Relaxed crystal structures

CrFe2 (P-3m1), relaxed in r2SCAN:
{"group": "P-3m1", "cell": {"a": 4.038, "c": 2.432}, "sites": [["Cr", "1a", 0, 0, 0], ["Fe", "2d", "1/3", "2/3", 0.3318]]}
